Relaxed structures: Fm-3m Pd(111) on Pnma ScAlO3(100)

11 cells of Pd(111) on 2 of ScAlO3(100), with [2-31] along [010]; the film is strained by +1.6% and −3.7% in the plane and +1.3% along its normal. The learned potential PET-MAD placed the film on the substrate, for up to three pairs of terminations. DFT then relaxed up to 6 Å on each side of the interface, with the rest of the substrate held and the rest of the film rigid, and the same atoms of each slab alone.

The interface (Al28O84Pd66Sc28), relaxed in r2SCAN+rVV10:
206
Lattice="0 7.1831 0 -9.8511 0 0 0 0 44.8" pbc="T T F"
O -6.587 0.16 7.096
O -1.662 0.16 7.096
O -6.588 3.433 7.095
O -1.662 3.433 7.095
O -9.313 1.796 7.627
O -4.387 1.796 7.627
Sc -7.237 5.389 7.695
Sc -2.312 5.389 7.695
Al -5.029 0.117 8.047
Al -0.103 0.117 8.047
Al -5.029 3.475 8.046
Al -0.103 3.475 8.046
O -5.275 5.387 8.02
O -0.35 5.387 8.02
Sc -7.366 1.797 8.098
Sc -2.44 1.797 8.098
O -8.371 4.022 8.932
O -3.446 4.022 8.932
O -8.371 6.753 8.933
O -3.446 6.753 8.933
O -5.847 0.423 9.615
O -0.922 0.423 9.615
O -5.848 3.168 9.614
O -0.923 3.168 9.614
Sc -9.699 5.387 10.182
Sc -4.773 5.387 10.182
O -7.997 1.795 10.28
O -3.072 1.795 10.28
Al -7.401 0.029 10.535
Al -2.476 0.029 10.535
Al -7.402 3.563 10.535
Al -2.476 3.563 10.535
O -6.807 5.386 10.709
O -1.881 5.386 10.709
Sc -5.026 1.796 10.943
Sc -0.1 1.796 10.943
O -8.893 4.037 11.578
O -3.967 4.037 11.578
O -8.892 6.739 11.579
O -3.966 6.739 11.579
O -6.447 0.435 12.144
O -1.522 0.435 12.144
O -6.447 3.157 12.144
O -1.522 3.157 12.144
Sc -7.492 5.387 12.797
Sc -2.567 5.387 12.797
O -9.266 1.796 12.937
O -4.34 1.796 12.937
Al -4.926 0 13.162
Al 0 0 13.162
Al -4.926 3.592 13.162
Al 0 3.592 13.162
O -5.511 5.387 13.386
O -0.585 5.387 13.386
Sc -7.285 1.796 13.527
Sc -2.359 1.796 13.527
O -8.329 4.026 14.18
O -3.404 4.026 14.18
O -8.329 6.748 14.18
O -3.404 6.748 14.18
O -5.867 0.435 14.755
O -0.941 0.435 14.755
O -5.867 3.157 14.755
O -0.941 3.157 14.755
Sc -9.747 5.387 15.408
Sc -4.822 5.387 15.408
O -7.973 1.796 15.548
O -3.048 1.796 15.548
Al -7.388 0 15.773
Al -2.463 0 15.773
Al -7.388 3.592 15.773
Al -2.463 3.592 15.773
O -6.803 5.387 15.998
O -1.878 5.387 15.998
Sc -5.029 1.796 16.138
Sc -0.104 1.796 16.138
O -8.91 4.026 16.791
O -3.984 4.026 16.791
O -8.91 6.748 16.791
O -3.984 6.748 16.791
O -6.447 0.435 17.367
O -1.522 0.435 17.367
O -6.447 3.157 17.367
O -1.522 3.157 17.367
Sc -7.492 5.387 18.02
Sc -2.567 5.387 18.02
O -9.266 1.796 18.16
O -4.34 1.796 18.16
Al -4.926 0 18.385
Al 0 0 18.385
Al -4.926 3.592 18.385
Al 0 3.592 18.385
O -5.511 5.387 18.61
O -0.585 5.387 18.61
Sc -7.285 1.796 18.75
Sc -2.359 1.796 18.75
O -8.329 4.026 19.403
O -3.404 4.026 19.403
O -8.329 6.748 19.403
O -3.404 6.748 19.403
O -5.871 0.443 19.985
O -0.951 0.44 19.979
O -5.879 3.149 19.983
O -0.949 3.147 19.983
Sc -9.745 5.386 20.6
Sc -4.826 5.395 20.606
O -7.974 1.795 20.804
O -3.047 1.796 20.805
Al -7.389 3.6 21.006
Al -2.458 3.601 21.006
Al -7.38 7.174 21.013
Al -2.456 7.178 21.008
O -6.791 5.388 21.243
O -1.859 5.386 21.248
Sc -5.05 1.808 21.379
Sc -0.126 1.781 21.373
O -4.008 4.018 21.945
O -8.937 4.016 21.96
O -8.926 6.744 21.955
O -3.996 6.765 21.965
O -1.499 0.42 22.63
O -6.425 0.456 22.624
O -6.447 3.187 22.645
O -1.516 3.157 22.634
Sc -7.429 5.347 23.314
Sc -2.511 5.42 23.304
O -9.415 1.766 23.446
O -4.499 1.83 23.478
Al -9.818 3.655 23.522
Al -4.88 3.706 23.522
Al -9.791 7.08 23.531
Al -4.873 7.125 23.534
O -5.493 5.415 23.847
O -0.578 5.373 23.914
Sc -7.458 1.785 23.991
Sc -2.521 1.824 24.002
O -8.261 3.783 24.442
O -3.324 3.912 24.436
O -8.211 6.876 24.433
O -3.272 6.994 24.42
Pd -2.601 0.094 26.398
Pd -9.772 0.792 26.369
Pd -1.638 2.721 26.368
Pd -8.81 3.418 26.442
Pd -6.136 4.046 26.42
Pd -3.475 4.629 26.434
Pd -0.785 5.33 26.353
Pd -7.927 6.109 26.435
Pd -5.284 6.659 26.422
Pd -7.015 1.483 26.512
Pd -4.381 2.056 26.468
Pd -1.051 6.926 28.623
Pd -8.222 0.418 28.736
Pd -5.498 1.024 28.743
Pd -2.817 1.694 28.683
Pd -0.113 2.376 28.657
Pd -7.294 3.025 28.746
Pd -4.626 3.647 28.726
Pd -1.908 4.308 28.674
Pd -9.099 4.993 28.678
Pd -6.433 5.624 28.694
Pd -3.728 6.229 28.673
Pd -1.295 1.302 30.917
Pd -3.087 3.262 30.943
Pd -0.408 3.916 30.939
Pd -4.89 5.223 30.948
Pd -2.193 5.876 30.929
Pd -9.383 6.525 30.946
Pd -3.977 0.643 30.955
Pd -8.475 1.961 30.966
Pd -5.78 2.607 30.976
Pd -7.584 4.58 30.955
Pd -6.682 7.18 30.962
Pd -2.472 0.243 33.206
Pd -9.636 0.896 33.206
Pd -6.95 1.549 33.206
Pd -4.263 2.202 33.206
Pd -1.576 2.855 33.206
Pd -8.741 3.508 33.206
Pd -6.054 4.161 33.206
Pd -3.367 4.814 33.206
Pd -0.681 5.467 33.206
Pd -7.845 6.12 33.206
Pd -5.159 6.773 33.206
Pd -8.095 0.507 35.451
Pd -5.409 1.16 35.451
Pd -2.722 1.813 35.451
Pd -0.035 2.466 35.451
Pd -7.2 3.119 35.451
Pd -4.513 3.772 35.451
Pd -1.827 4.425 35.451
Pd -8.991 5.078 35.451
Pd -6.304 5.731 35.451
Pd -3.618 6.384 35.451
Pd -0.931 7.037 35.451
Pd -6.551 0.12 37.731
Pd -3.864 0.773 37.731
Pd -1.177 1.426 37.731
Pd -8.342 2.079 37.731
Pd -5.655 2.732 37.731
Pd -2.968 3.385 37.731
Pd -0.282 4.038 37.731
Pd -7.446 4.691 37.731
Pd -4.76 5.344 37.731
Pd -2.073 5.997 37.731
Pd -9.237 6.65 37.731

The strained slab of Fm-3m Pd(111) alone (Pd66), relaxed in r2SCAN+rVV10:
66
Lattice="0 7.1831 0 -9.8511 0 0 0 0 25.6" pbc="T T F"
Pd -2.604 0.131 7.157
Pd -9.768 0.784 7.157
Pd -7.082 1.438 7.157
Pd -4.395 2.091 7.157
Pd -1.709 2.743 7.157
Pd -8.873 3.396 7.157
Pd -6.186 4.05 7.157
Pd -3.5 4.702 7.157
Pd -0.813 5.355 7.157
Pd -7.977 6.008 7.157
Pd -5.29 6.662 7.157
Pd -8.221 0.402 9.425
Pd -5.534 1.055 9.424
Pd -2.848 1.709 9.425
Pd -0.161 2.362 9.425
Pd -7.326 3.014 9.425
Pd -4.639 3.667 9.425
Pd -1.952 4.321 9.425
Pd -9.117 4.974 9.425
Pd -6.43 5.626 9.425
Pd -3.743 6.279 9.425
Pd -1.057 6.933 9.425
Pd -6.694 0.009 11.674
Pd -4.008 0.662 11.674
Pd -1.321 1.315 11.675
Pd -8.486 1.968 11.674
Pd -5.799 2.621 11.674
Pd -3.112 3.274 11.675
Pd -0.426 3.927 11.675
Pd -7.59 4.58 11.674
Pd -4.904 5.233 11.675
Pd -2.217 5.886 11.674
Pd -9.381 6.539 11.675
Pd -2.473 0.266 13.928
Pd -9.637 0.919 13.928
Pd -6.95 1.572 13.928
Pd -4.264 2.225 13.928
Pd -1.577 2.878 13.928
Pd -8.741 3.531 13.928
Pd -6.055 4.184 13.928
Pd -3.368 4.837 13.928
Pd -0.681 5.49 13.928
Pd -7.846 6.143 13.928
Pd -5.159 6.796 13.928
Pd -8.096 0.53 16.174
Pd -5.41 1.183 16.174
Pd -2.723 1.836 16.174
Pd -0.036 2.489 16.174
Pd -7.201 3.142 16.174
Pd -4.514 3.795 16.174
Pd -1.827 4.448 16.174
Pd -8.992 5.101 16.174
Pd -6.305 5.754 16.174
Pd -3.618 6.407 16.174
Pd -0.932 7.06 16.174
Pd -6.551 0.143 18.454
Pd -3.865 0.796 18.454
Pd -1.178 1.449 18.454
Pd -8.342 2.102 18.454
Pd -5.656 2.755 18.454
Pd -2.969 3.408 18.454
Pd -0.282 4.061 18.454
Pd -7.447 4.714 18.454
Pd -4.76 5.367 18.454
Pd -2.074 6.02 18.454
Pd -9.238 6.673 18.454
